Relaxed point defects in GaN (P63mc)

Each is one defect in a periodic cell, named by the atoms that it adds and removes. Nearby atoms may have rearranged, and its site needn't be the most stable one. Unless it was free, the lattice is the bulk crystal's, which may come from another functional.

Au in place of one Ga atom (AuGa35N36, atomic moments summing to 1.6 μB), loosely relaxed in r2SCAN:
72
Lattice="9.5494 0 0 4.7747 8.27 0 0 0 10.3666" pbc="T T T"
Ga 6.376 1.854 0.011
Ga 7.952 4.599 0.014
Ga 11.165 4.602 0.013
Ga 12.745 7.332 0.007
Au 9.706 1.757 0.125
N 3.166 1.841 1.937
N 4.767 4.6 1.948
N 6.356 7.372 1.938
N 9.545 7.357 1.945
N 6.35 1.848 1.956
N 7.941 4.617 1.959
N 11.132 4.608 1.959
N 12.727 7.369 1.956
N 9.486 1.903 2.229
Ga 1.582 0.932 2.614
Ga 4.759 0.924 2.58
Ga 7.906 0.919 2.647
Ga 3.173 3.681 2.584
Ga 6.359 3.685 2.596
Ga 4.769 6.441 2.582
Ga 11.137 6.445 2.591
Ga 7.948 6.453 2.584
Ga 9.53 3.749 2.654
N 4.78 0.921 4.529
N 3.186 3.686 4.532
N 6.369 3.682 4.545
N 4.774 6.433 4.529
N 7.964 6.439 4.532
N 11.145 6.44 4.542
N 1.601 0.921 4.562
N 7.944 0.914 4.589
N 9.552 3.713 4.594
Ga 3.199 1.85 5.161
Ga 6.357 1.847 5.19
Ga 9.548 1.854 5.163
Ga 4.777 4.599 5.181
Ga 7.952 4.611 5.196
Ga 11.153 4.609 5.194
Ga 6.368 7.342 5.16
Ga 12.736 7.345 5.188
Ga 9.553 7.357 5.18
N 3.212 1.844 7.099
N 6.368 1.839 7.133
N 9.563 1.825 7.122
N 4.778 4.586 7.132
N 7.957 4.587 7.139
N 11.153 4.591 7.14
N 6.371 7.311 7.095
N 9.555 7.346 7.132
N 12.739 7.333 7.131
Ga 1.627 0.889 7.677
Ga 7.967 0.91 7.734
Ga 4.783 0.915 7.768
Ga 3.189 3.666 7.769
Ga 6.369 3.672 7.777
Ga 9.556 3.661 7.751
Ga 4.782 6.423 7.767
Ga 7.964 6.424 7.771
Ga 11.146 6.426 7.775
N 1.797 0.782 9.559
N 4.808 0.916 9.721
N 7.859 0.851 9.663
N 3.192 3.671 9.723
N 6.372 3.678 9.73
N 9.553 3.805 9.689
N 4.785 6.425 9.722
N 7.986 6.414 9.718
N 11.151 6.431 9.726
Ga 3.21 1.833 10.346
Ga 6.392 7.318 10.346
Ga 4.779 4.591 10.365
Ga 9.558 7.35 10.361

Au in place of one Ga atom (AuGa35N36, charge +2, atomic moments summing to 1.6 μB), loosely relaxed in r2SCAN:
72
Lattice="9.5494 0 0 4.7747 8.27 0 0 0 10.3666" pbc="T T T"
Au 9.52 1.821 0.007
Ga 3.229 1.87 0.024
Ga 6.332 1.875 0.019
Ga 4.78 4.597 0.004
Ga 7.925 4.633 0.019
Ga 11.19 4.616 0.022
Ga 6.383 7.299 0.02
Ga 12.745 7.3 0.019
Ga 9.553 7.351 0.007
N 4.779 4.592 1.948
N 9.556 7.351 1.948
N 3.196 1.837 1.954
N 6.379 1.84 1.951
N 7.962 4.596 1.953
N 11.151 4.598 1.953
N 6.375 7.346 1.954
N 12.743 7.356 1.952
N 9.58 1.847 2.113
Ga 1.652 0.884 2.634
Ga 4.786 0.911 2.599
Ga 7.923 0.895 2.637
Ga 3.192 3.676 2.605
Ga 6.367 3.681 2.601
Ga 9.554 3.736 2.634
Ga 4.783 6.424 2.601
Ga 7.969 6.433 2.603
Ga 11.142 6.438 2.597
N 4.784 0.92 4.541
N 3.192 3.68 4.546
N 6.372 3.681 4.543
N 4.784 6.432 4.542
N 7.967 6.436 4.544
N 11.148 6.437 4.54
N 1.606 0.917 4.566
N 7.964 0.92 4.568
N 9.557 3.687 4.567
Ga 3.202 1.847 5.179
Ga 9.563 1.844 5.176
Ga 6.362 1.851 5.175
Ga 4.781 4.597 5.185
Ga 7.954 4.604 5.181
Ga 11.16 4.604 5.181
Ga 6.373 7.341 5.181
Ga 12.742 7.337 5.174
Ga 9.557 7.354 5.181
N 3.189 1.84 7.131
N 6.356 1.844 7.126
N 9.55 1.834 7.141
N 4.774 4.59 7.136
N 7.948 4.597 7.131
N 11.149 4.595 7.133
N 6.365 7.339 7.131
N 9.551 7.349 7.133
N 12.735 7.335 7.124
Ga 1.605 0.906 7.71
Ga 7.939 0.905 7.686
Ga 9.546 3.689 7.709
Ga 4.774 0.913 7.754
Ga 3.187 3.674 7.766
Ga 6.363 3.677 7.765
Ga 4.777 6.423 7.764
Ga 7.962 6.432 7.761
Ga 11.137 6.431 7.755
N 7.841 0.852 9.649
N 1.707 0.847 9.68
N 4.78 0.914 9.715
N 3.189 3.678 9.722
N 6.372 3.683 9.723
N 9.545 3.813 9.67
N 4.784 6.434 9.722
N 7.974 6.441 9.714
N 11.141 6.437 9.715

Au in place of one Ga atom (AuGa35N36, charge -2), loosely relaxed in r2SCAN:
72
Lattice="9.5494 0 0 4.7747 8.27 0 0 0 10.3666" pbc="T T T"
Au 9.832 1.719 0.3
N 9.545 7.339 1.949
N 3.186 1.823 1.96
N 6.348 1.828 1.952
N 4.764 4.587 1.952
N 7.943 4.593 1.954
N 11.128 4.589 1.961
N 6.365 7.337 1.959
N 12.72 7.347 1.957
N 9.48 1.861 2.414
Ga 1.57 0.918 2.588
Ga 4.766 0.907 2.578
Ga 7.902 0.897 2.644
Ga 3.166 3.662 2.578
Ga 6.361 3.662 2.58
Ga 9.528 3.713 2.643
Ga 4.764 6.433 2.576
Ga 7.95 6.425 2.577
Ga 11.137 6.421 2.579
N 4.776 0.906 4.533
N 3.182 3.676 4.532
N 6.361 3.671 4.536
N 4.768 6.424 4.53
N 7.962 6.426 4.53
N 11.136 6.429 4.537
N 1.619 0.898 4.574
N 7.915 0.891 4.603
N 9.546 3.719 4.603
Ga 9.543 1.836 5.129
Ga 3.193 1.835 5.17
Ga 6.349 1.834 5.199
Ga 4.772 4.59 5.182
Ga 7.945 4.601 5.198
Ga 11.147 4.601 5.198
Ga 6.368 7.335 5.168
Ga 9.548 7.345 5.189
Ga 12.725 7.333 5.199
N 3.206 1.844 7.1
N 6.347 1.839 7.13
N 9.545 1.827 7.093
N 4.77 4.583 7.132
N 7.934 4.59 7.128
N 11.153 4.591 7.13
N 6.36 7.306 7.097
N 9.546 7.341 7.141
N 12.73 7.32 7.13
Ga 1.597 0.901 7.696
Ga 4.77 0.915 7.802
Ga 7.958 0.91 7.776
Ga 3.178 3.662 7.78
Ga 6.361 3.665 7.788
Ga 9.543 3.66 7.775
Ga 4.772 6.422 7.78
Ga 7.949 6.419 7.801
Ga 11.141 6.418 7.809
N 1.846 0.756 9.534
N 7.83 0.841 9.645
N 9.54 3.84 9.639
N 4.787 0.919 9.743
N 3.19 3.672 9.729
N 6.358 3.672 9.736
N 4.774 6.419 9.728
N 7.959 6.413 9.738
N 11.152 6.418 9.747
Ga 9.552 7.341 10.349
Ga 3.172 1.823 10.355
Ga 6.398 1.817 10.351
Ga 4.772 4.59 10.362
Ga 7.978 4.569 10.353
Ga 11.113 4.564 10.357
Ga 6.367 7.355 10.354
Ga 12.737 7.38 10.352

Au in place of one Ga atom (AuGa35N36, charge -1, atomic moments summing to 0.8 μB), loosely relaxed in r2SCAN:
72
Lattice="9.5494 0 0 4.7747 8.27 0 0 0 10.3666" pbc="T T T"
Ga 3.162 1.832 -0.001
Ga 6.372 7.353 0
Au 9.333 1.695 0.249
N 6.389 1.836 1.941
N 9.558 7.353 1.948
N 12.744 7.364 1.943
N 3.208 1.838 1.955
N 4.784 4.596 1.95
N 7.971 4.601 1.96
N 11.158 4.611 1.954
N 6.381 7.354 1.962
N 9.644 1.887 2.314
Ga 4.796 0.92 2.577
Ga 7.988 0.931 2.608
Ga 3.188 3.676 2.587
Ga 6.381 3.678 2.578
Ga 9.573 3.738 2.649
Ga 4.786 6.439 2.58
Ga 7.967 6.434 2.588
Ga 11.154 6.444 2.577
Ga 1.66 0.902 2.654
N 4.785 0.918 4.529
N 3.192 3.679 4.541
N 6.374 3.686 4.529
N 4.789 6.431 4.53
N 7.97 6.438 4.541
N 11.147 6.439 4.53
N 1.637 0.904 4.6
N 7.959 0.918 4.568
N 9.56 3.72 4.597
Ga 3.209 1.844 5.2
Ga 6.364 1.849 5.161
Ga 9.575 1.852 5.151
Ga 4.781 4.597 5.181
Ga 7.958 4.608 5.196
Ga 11.159 4.611 5.2
Ga 6.379 7.342 5.197
Ga 12.742 7.342 5.161
Ga 9.559 7.355 5.185
N 3.186 1.841 7.137
N 9.546 1.835 7.107
N 6.335 1.851 7.094
N 4.769 4.588 7.132
N 7.939 4.597 7.13
N 11.148 4.592 7.136
N 6.361 7.331 7.132
N 9.548 7.347 7.137
N 12.731 7.315 7.094
Ga 7.938 0.906 7.662
Ga 1.579 0.913 7.77
Ga 4.77 0.919 7.784
Ga 3.178 3.671 7.787
Ga 6.362 3.672 7.773
Ga 9.54 3.668 7.775
Ga 4.771 6.426 7.773
Ga 7.953 6.427 7.795
Ga 11.141 6.424 7.785
N 7.766 0.805 9.529
N 1.708 0.831 9.667
N 4.765 0.921 9.731
N 3.183 3.675 9.736
N 6.361 3.681 9.725
N 9.533 3.821 9.666
N 4.778 6.423 9.724
N 7.959 6.434 9.735
N 11.141 6.422 9.731
Ga 6.366 1.839 10.34
Ga 12.735 7.348 10.342
Ga 4.772 4.592 10.364
Ga 7.967 4.597 10.363
Ga 11.121 4.578 10.363
Ga 9.55 7.348 10.356

Au in place of one Ga atom (AuGa35N36, charge +1, atomic moments summing to 2.4 μB), loosely relaxed in r2SCAN:
72
Lattice="9.5494 0 0 4.7747 8.27 0 0 0 10.3666" pbc="T T T"
Au 9.535 1.834 0.013
Ga 3.228 1.866 0.016
Ga 6.332 1.863 0.015
Ga 4.786 4.6 0
Ga 7.935 4.624 0.011
Ga 11.187 4.616 0.015
Ga 6.382 7.313 0.013
Ga 12.736 7.307 0.015
Ga 9.554 7.352 0
N 4.78 4.594 1.947
N 9.554 7.35 1.947
N 3.189 1.838 1.955
N 6.37 1.838 1.954
N 7.963 4.594 1.953
N 11.147 4.592 1.954
N 6.372 7.348 1.954
N 12.737 7.347 1.954
N 9.555 1.834 2.14
Ga 1.638 0.893 2.629
Ga 4.779 0.913 2.594
Ga 7.92 0.892 2.632
Ga 3.193 3.677 2.597
Ga 6.368 3.677 2.596
Ga 9.554 3.721 2.631
Ga 4.781 6.427 2.597
Ga 7.968 6.433 2.595
Ga 11.141 6.432 2.594
N 4.781 0.92 4.539
N 3.193 3.68 4.541
N 6.372 3.679 4.541
N 4.783 6.433 4.542
N 7.966 6.436 4.541
N 11.147 6.436 4.539
N 1.605 0.918 4.568
N 7.959 0.918 4.569
N 9.557 3.685 4.57
Ga 3.201 1.847 5.179
Ga 6.362 1.847 5.179
Ga 9.556 1.84 5.181
Ga 4.782 4.597 5.183
Ga 7.954 4.603 5.181
Ga 11.159 4.603 5.18
Ga 6.373 7.342 5.181
Ga 12.739 7.34 5.179
Ga 9.556 7.354 5.181
N 3.193 1.843 7.126
N 6.358 1.844 7.126
N 9.55 1.834 7.145
N 4.779 4.593 7.135
N 7.952 4.598 7.128
N 11.154 4.596 7.126
N 6.368 7.34 7.129
N 9.553 7.349 7.132
N 12.737 7.336 7.125
Ga 1.609 0.91 7.717
Ga 7.941 0.906 7.709
Ga 9.553 3.691 7.714
Ga 4.776 0.916 7.761
Ga 3.19 3.677 7.767
Ga 6.367 3.677 7.768
Ga 4.778 6.428 7.768
Ga 7.964 6.433 7.767
Ga 11.142 6.43 7.763
N 1.741 0.848 9.668
N 7.81 0.833 9.66
N 4.778 0.916 9.717
N 3.197 3.682 9.723
N 6.375 3.679 9.724
N 9.563 3.842 9.661
N 4.784 6.437 9.725
N 7.972 6.439 9.717
N 11.142 6.434 9.718
